Relaxed structures from a DFT study of an O vacancy near the interface of amorphous Al2O3 on amorphous InGa3Zn2O8

They can include metastable forms and reference structures, such as a clean host or a free molecule. Learned potentials proposed many of the starting structures, and made any amorphous part.

A periodic cell (Al104Ga60In20O315Zn40, charge +1, net moment 1 μB), relaxed in HSE06:
539
Lattice="11 11 0 -11 11 0 0 0 25.3497" pbc="T T T"
Ga -2.656 3.959 0.221
O -3.139 9.355 0.229
O 7.844 9.357 0.24
Ga -2.631 14.95 0.218
In 2.553 3.874 0.345
O 0.275 9.904 0.283
O 0.27 20.907 0.289
In 2.527 14.905 0.388
Zn -7.412 11.664 0.649
O -5.4 7.198 0.71
O 5.594 7.193 0.713
Zn -3.512 11.291 0.677
Zn 7.482 11.292 0.701
Zn 3.579 11.694 0.66
Ga -1.422 9.101 0.939
Ga -5.463 16.243 0.947
Ga 5.534 16.245 0.949
Ga -1.431 20.091 0.933
Ga 3.432 7.317 0.979
Ga 3.44 18.338 0.975
O 3.674 5.449 1.093
O -2.102 5.535 1.132
In -0.09 6.203 1.142
O -2.062 16.501 1.145
O 3.677 16.469 1.117
O 1.498 7.694 1.207
O -5.226 14.186 1.187
O 5.781 14.18 1.194
In -0.032 17.204 1.239
O 1.51 18.721 1.176
O -2.038 2.899 1.6
Zn -0.101 2.896 1.617
O -2.023 13.865 1.591
Zn -0.07 13.91 1.614
O 0.314 1.015 1.741
O -7.729 10.118 1.733
O 3.27 10.138 1.742
O 0.318 12.021 1.705
O -8.062 13.301 1.66
O 2.95 13.309 1.663
Zn -9.572 9.683 1.897
Zn 1.431 9.726 1.884
O -2.028 10.541 2.147
O 8.96 10.544 2.156
O 6.251 11.338 2.223
O -4.716 11.366 2.206
O 0.72 15.496 2.344
O -1.141 18.806 2.332
O 0.587 4.56 2.398
O -1.071 7.797 2.361
Ga -4.931 13.119 2.609
Ga 6.032 13.097 2.614
O 3.898 7.819 2.747
O -5.024 5.515 2.785
Zn -2.675 6.42 2.814
O -7.072 7.817 2.755
O -5.043 16.523 2.788
Zn -2.716 17.401 2.771
O -3.744 8.005 3.091
Ga 10.271 11.397 3.145
Ga -0.741 11.451 3.106
O 7.229 7.973 3.158
Zn -2.327 3.672 3.301
Ga -5.38 7.292 3.321
Zn -2.274 14.649 3.293
Ga 5.577 7.294 3.353
Ga -7.147 9.824 3.436
Ga 3.843 9.88 3.445
Ga -8.113 12.941 3.43
Ga 2.819 13.03 3.448
In -3.714 10.011 3.479
In 7.274 9.987 3.484
O 0.372 9.947 3.586
O 0.364 20.851 3.597
O -6.345 13.56 3.84
O 4.638 13.555 3.849
O 7.267 13.445 3.933
Zn -6.28 15.604 3.899
Zn 4.764 15.586 3.91
O 0.931 17.736 3.895
Ga 1.287 4.521 4.041
Ga -0.214 8.182 3.964
O -3.728 13.47 3.955
Ga -0.307 19.09 3.968
O -8.101 11.306 4.137
Ga 1.24 15.821 4.08
O 2.908 11.372 4.152
O -1.02 1.849 4.308
O -2.338 5.233 4.339
Zn 2.741 7.155 4.275
O -1.034 12.88 4.279
O -2.312 16.228 4.307
Zn 2.788 18.126 4.298
O 2.946 5.28 4.405
O 5.392 9.648 4.386
O -5.58 9.724 4.377
O 1.836 2.839 4.614
O 1.742 13.952 4.569
O 3.084 16.206 4.67
O -8.048 8.894 5.026
O 2.882 8.905 5
O -2.384 10.684 4.962
O 8.605 10.66 4.961
O -5.858 7.206 5.147
Zn -9.396 10.321 5.124
Zn 1.598 10.406 5.122
O 4.999 7.131 5.158
Ga -2.723 12.52 5.227
Ga 8.257 12.494 5.207
O -0.972 8.016 5.595
Ga 5.437 13.441 5.562
Ga -5.539 13.463 5.553
O 5.864 15.243 5.633
O -5.141 15.278 5.607
O -0.984 19.022 5.643
O 0.483 4.683 5.711
O 0.509 15.697 5.826
Zn -0.321 13.917 5.891
Zn -0.443 2.938 5.957
Ga -6.388 8.839 5.964
Ga 4.538 8.786 5.975
O 6.573 12.098 6.057
O -4.391 12.151 6.102
In -3.249 4.969 6.234
In -3.207 15.959 6.189
Zn 4.778 16.866 6.421
O -2.339 2.821 6.521
Zn 4.775 5.81 6.511
O -2.277 13.85 6.525
In 2.426 14.861 6.517
In 2.346 3.78 6.587
Zn -0.29 6.328 6.56
Zn -0.269 17.34 6.593
In -1.898 9.581 6.71
In 9.107 9.573 6.726
O 0.559 10.313 6.691
O 4.012 13.424 6.743
O -6.969 13.451 6.731
O 0.569 21.287 6.698
O -6.474 10.436 6.979
O 4.488 10.383 6.976
O -3.917 9.181 7.224
O 7.082 9.158 7.244
Ga 6.255 10.785 7.347
O 1.291 7.082 7.393
Ga -4.711 10.821 7.389
O 0.869 2.471 7.469
O -1.79 5.626 7.457
O 0.956 13.473 7.456
O -1.837 16.707 7.461
O 1.317 18.057 7.494
O -4.7 6.013 7.648
O 3.424 5.117 7.653
O 3.616 16.081 7.743
O -4.71 16.928 7.718
O -6.784 8.041 7.782
O 4.207 7.996 7.794
Ga 0.832 8.761 7.757
Zn -9.551 11.582 7.808
Zn 1.482 11.595 7.789
Ga 0.851 19.749 7.791
O -2.131 11.251 8.114
O 8.88 11.257 8.108
O -0.907 8.805 8.443
Ga -6.56 12.936 8.438
Ga 4.423 12.908 8.453
In -2.928 13.207 8.528
In 8.016 13.19 8.532
O -0.889 19.836 8.483
Zn 2.781 6.681 8.681
Ga 3.841 9.748 8.674
Ga -7.144 9.783 8.651
O 6.104 12.135 8.671
O -4.873 12.194 8.691
Zn 2.865 17.689 8.719
In -4.832 7.825 8.78
In 6.169 7.808 8.795
O -8.966 9.546 8.905
O 2.017 9.494 8.906
O 3.144 11.706 8.883
O -7.863 11.764 8.873
Ga 5.433 15.827 8.944
O -3.892 3.987 9.047
Ga -5.399 15.815 9.12
Ga 0.409 13.736 9.24
O -3.781 14.97 9.236
Ga 0.35 2.731 9.277
Zn -2.231 5.118 9.252
Zn -2.135 16.118 9.254
O -1.371 3.206 9.568
O -5.513 9.728 9.597
O 5.461 9.68 9.625
O -1.303 14.21 9.551
O -6.515 14.341 9.619
O 0.264 0.868 9.725
O 0.273 11.864 9.705
O 4.488 14.284 9.654
Ga 9.591 10.944 9.82
Ga -1.401 10.959 9.826
O 1.598 3.947 9.856
Ga -1.509 7.907 9.921
O 1.624 14.961 9.868
Ga -1.5 18.917 9.942
O -6.141 6.294 9.964
O 4.897 6.278 10.009
O -3.225 7.3 9.959
O -3.217 18.316 9.983
O -0.943 6.231 10.365
Zn 1.935 11.035 10.377
Zn -9.039 11.061 10.381
O -0.907 17.248 10.376
O 2.083 6.898 10.615
Zn 6.278 11.223 10.564
Zn -4.704 11.26 10.566
O -2.776 12.035 10.58
O 8.201 12.012 10.577
O 2.124 17.913 10.654
Ga 3.088 3.36 10.831
Ga 3.094 14.342 10.849
O -1.206 9.473 10.982
O -1.206 20.481 11.006
In 0.71 5.393 11.211
In 0.747 16.403 11.226
O -7.99 9.795 11.338
O 2.991 9.778 11.332
O 2.45 12.74 11.514
O -8.541 12.758 11.515
In -1.847 2.594 11.711
In -1.828 13.625 11.7
Zn -3.166 6.312 11.75
Ga 4.463 6.359 11.804
Zn -3.146 17.323 11.764
Ga 4.435 17.366 11.769
Ga 2.198 8.261 11.888
Ga 2.211 19.287 11.918
O -0.016 3.542 12.074
O -2.81 4.452 12.148
O 3.589 4.655 12.051
O -5.665 12.031 12.073
O 5.327 12.006 12.075
O -0.003 14.562 12.085
O 3.578 15.66 12.052
O -2.791 15.469 12.163
O -4.925 6.92 12.408
O 6.094 6.917 12.441
Zn 3.689 11.126 12.541
Zn -7.292 11.137 12.55
O -0.69 1.058 12.824
Ga 1.089 1.534 12.802
Ga -1.137 9.099 12.846
O -0.692 12.069 12.813
Ga 1.087 12.535 12.805
Ga -1.129 20.111 12.866
O 3.493 7.458 12.983
O -2.501 7.852 12.955
O 0.632 8.316 12.983
O 3.506 18.468 12.994
O -2.484 18.853 12.978
O 0.643 19.334 13.007
O 0.668 5.643 13.304
O 0.679 16.657 13.319
Ga 6.201 12.844 13.421
Ga -4.789 12.861 13.422
Ga -4.256 8.245 13.545
O 1.984 11.049 13.514
O -9.004 11.057 13.513
Ga 6.763 8.248 13.569
O -2.948 13.109 13.623
O 8.044 13.095 13.622
O -4.987 14.668 13.696
O 6.009 14.653 13.697
Al -3.167 4.089 13.84
Al 0.155 4.059 13.848
O -4.43 10.037 13.79
O 6.582 10.039 13.804
Zn -6.866 15.126 13.79
Al -3.157 15.097 13.848
Zn 4.139 15.136 13.788
Al 0.166 15.071 13.86
O 1.38 2.794 14.045
O 1.386 13.795 14.046
Al 0.725 7.064 14.279
Al 0.731 18.076 14.298
O -1.271 10.026 14.43
O 9.73 10.028 14.454
O -1.459 4.02 14.598
Ga -1.537 11.948 14.577
Ga 9.462 11.942 14.59
O -1.451 15.032 14.607
O -3.485 5.608 14.8
Al -7.231 7.506 14.836
Al 3.761 7.503 14.832
O -3.483 16.611 14.812
O 4.224 5.71 15.023
O 4.227 16.71 15.027
O -5.203 7.616 15.102
O 5.792 7.617 15.11
O -7.584 9.311 15.098
O 3.41 9.305 15.095
O -5.46 12.362 15.127
O 5.538 12.358 15.132
Al -8.95 10.478 15.152
Al 2.046 10.476 15.153
O 2.113 6.815 15.277
O -0.649 7.289 15.323
Al -4.499 10.843 15.326
Al 6.501 10.844 15.339
O 2.122 17.822 15.29
O -0.642 18.291 15.345
O 3.329 3.437 15.523
O 3.333 14.438 15.523
Al -5.1 5.796 15.635
Al -5.104 16.797 15.638
Al -2.207 6.5 15.737
Al -2.202 17.5 15.743
Al 1.514 2.518 15.822
Al 1.52 13.52 15.822
O -0.424 1.913 15.884
O 0.854 4.3 15.876
Al 2.557 5.138 15.864
Al -1.013 9.002 15.933
O -2.906 11.38 15.91
O 8.092 11.382 15.922
O -0.425 12.915 15.876
O 0.861 15.303 15.876
Al 2.564 16.14 15.865
O 0.714 9.659 16.036
O -8.663 11.962 16.05
O 2.338 11.96 16.049
Al -1.011 20.002 15.96
O 0.724 20.658 16.038
O -2.692 8.225 16.095
O -2.697 19.222 16.099
Al -6.164 13.705 16.176
Al 4.837 13.705 16.176
Al -1.13 3.575 16.383
Al -1.132 14.572 16.385
O -5.215 9.805 16.529
O 5.779 9.803 16.537
O -5.135 15.133 16.492
O 5.869 15.133 16.491
Al -4.361 8.219 16.744
Al 6.636 8.217 16.75
Al -6.881 9.361 16.743
Al 4.113 9.356 16.741
O -1.941 5.193 16.936
O -1.943 16.192 16.944
O -2.826 2.884 16.965
O -6.89 7.648 17.013
O 4.1 7.644 17.012
O -2.829 13.883 16.962
O -4.243 6.38 17.179
O -4.251 17.379 17.186
Al -3.608 4.432 17.364
Al -3.612 15.433 17.366
Al -2.941 12.22 17.473
Al 8.057 12.223 17.482
O 2.65 5.308 17.608
O -8.036 10.205 17.643
O 2.958 10.202 17.64
O 2.657 16.309 17.609
O -6.598 12.951 17.667
O 4.402 12.952 17.668
O 1.64 2.579 17.768
Al 1.207 9.631 17.768
O 1.641 13.579 17.767
Al 1.216 20.633 17.768
Al -8.223 12.035 17.913
Al 2.776 12.033 17.911
Al 2.937 6.978 18.15
O -0.716 9.131 18.109
Al 2.941 17.981 18.146
O -0.722 20.132 18.097
O -0.574 3.489 18.197
O 1.485 7.968 18.238
O -0.574 14.488 18.195
O 1.487 18.971 18.24
Al 1.278 4.345 18.343
O -4.364 11.626 18.332
O 6.633 11.627 18.338
Al 1.282 15.348 18.34
Al 0.025 1.817 18.523
O -4.066 8.54 18.471
O 6.933 8.541 18.476
O -1.535 11.834 18.474
O 9.463 11.832 18.481
Al 0.028 12.819 18.525
O 0.218 5.745 18.61
O -10.006 11.225 18.576
O 0.995 11.226 18.577
O 0.219 16.746 18.602
Al -3.656 6.841 18.936
Al -3.657 17.84 18.938
Al -1.44 5.076 18.955
Al -0.157 7.454 18.959
Al -1.439 16.077 18.95
Al -0.156 18.452 18.957
O -3.395 4.793 19.086
O -1.91 6.878 19.084
O -3.397 15.793 19.088
O -1.91 17.88 19.081
Al -5.765 12.559 19.211
Al 5.232 12.562 19.214
Al -1.44 10.268 19.334
Al 9.553 10.263 19.336
Al -4.526 10.069 19.385
Al 6.471 10.07 19.388
O -6.186 9.367 19.638
O 4.814 9.365 19.647
O -7.503 11.944 19.666
O 3.494 11.942 19.666
O 3.554 6.803 19.774
O 3.56 17.804 19.77
O 1.979 4.252 20.068
O -4.942 6.449 20.097
O 6.055 6.449 20.099
O -4.941 13.917 20.132
O 6.057 13.919 20.136
O 1.982 15.257 20.065
O 0.571 1.909 20.238
O -2.935 10.095 20.213
O 8.06 10.091 20.22
O 0.576 12.913 20.24
Al -9.923 11.162 20.467
Al 1.084 11.166 20.467
Al -4.76 15.707 20.521
Al 6.238 15.708 20.524
Al -6 7.844 20.624
Al 4.998 7.842 20.631
O -8.808 9.755 20.591
O 2.195 9.754 20.594
O -5.184 11.469 20.622
O 5.811 11.472 20.626
O -1.133 4.716 20.683
O 0.274 7.515 20.681
Al -7.131 10.476 20.666
Al 3.871 10.479 20.67
O -1.131 15.719 20.677
O 0.273 18.515 20.678
Al 3.032 5.502 20.819
O -0.462 10.341 20.764
Al 3.035 16.506 20.817
O -0.466 21.334 20.764
Al 1.398 3.039 21.237
Al 1.401 14.047 21.238
O 4.46 4.603 21.386
O 4.459 15.607 21.392
Al 0.129 5.842 21.526
Al 1.816 8.159 21.528
Al -4.324 12.821 21.47
Al 6.664 12.825 21.481
Al 0.132 16.843 21.526
Al 1.816 19.161 21.528
O -4.659 8.613 21.59
O 6.337 8.605 21.602
O 1.885 6.255 21.92
O -7.318 8.213 21.872
O 3.676 8.202 21.881
Al -3.296 9.586 21.873
Al 7.701 9.579 21.881
O 1.89 17.265 21.915
O -3.728 4.882 22.034
O 8.338 13.349 21.986
O -2.654 13.355 21.972
O -3.73 15.884 22.034
Al -2.047 4.212 22.145
Al -2.043 15.223 22.141
O -8.228 13.447 22.245
O 2.772 13.454 22.248
O -9.911 11.414 22.264
O 1.095 11.416 22.265
O 0.498 3.978 22.39
O 0.508 15.001 22.383
O -6.998 10.939 22.475
O 4.002 10.938 22.478
Al -0.281 10.189 22.576
Al -6.769 14.37 22.63
Al -0.286 21.184 22.58
O -1.811 9.071 22.705
Al 4.222 14.386 22.651
O -1.814 20.065 22.712
O -1.113 6.048 22.779
O -3.795 11.106 22.841
O 7.195 11.098 22.85
O -5.282 13.439 22.835
O 5.708 13.448 22.846
O -1.12 17.044 22.775
O 0.903 8.842 23.038
Al -8.438 11.821 23.029
Al 2.566 11.829 23.031
O 0.903 19.841 23.037
Al -4.354 5.779 23.434
O -5.918 6.415 23.428
O 5.079 6.407 23.438
Al -4.352 16.778 23.438
Al -1.677 7.492 23.529
Al -6.711 7.933 23.473
Al 4.282 7.923 23.482
Al -5.529 10.817 23.498
Al 5.463 10.811 23.51
Al -2.471 12.367 23.458
Al 8.516 12.35 23.469
Al -1.673 18.485 23.545
O -1.686 3.793 23.949
O -0.968 11.483 23.867
O 10.027 11.479 23.872
O -1.679 14.783 23.938
O -3.344 7.121 24.021
O -3.346 18.12 24.029
Al 0.077 3.963 24.054
O -5.535 9.159 24.132
O 5.45 9.153 24.14
Al 0.086 14.997 24.052
O -6.878 14.468 24.39
O 4.107 14.478 24.411
O -8.04 8.039 24.631
O 2.949 8.03 24.644
O -8.855 11.562 24.685
O 2.146 11.554 24.683
O -4.32 4.598 24.826
Al 1.129 8.416 24.78
Al -5.222 13.588 24.756
Al 5.763 13.588 24.765
O -4.306 15.595 24.828
Al 1.124 19.403 24.778
O -5.813 11.855 24.901
O 5.179 11.855 24.906
O -3.417 12.907 24.861
O 7.578 12.902 24.872
O 0.966 5.129 25.019
O -0.667 7.728 24.982
Al -4.354 8.192 25.048
O 0.572 13.614 25.039
O 0.963 16.166 25.015
O -0.665 18.723 24.99
O 0.562 2.597 25.065
Al 6.638 8.191 25.051
Al 0.433 0.75 25.221
Al 0.435 11.771 25.197
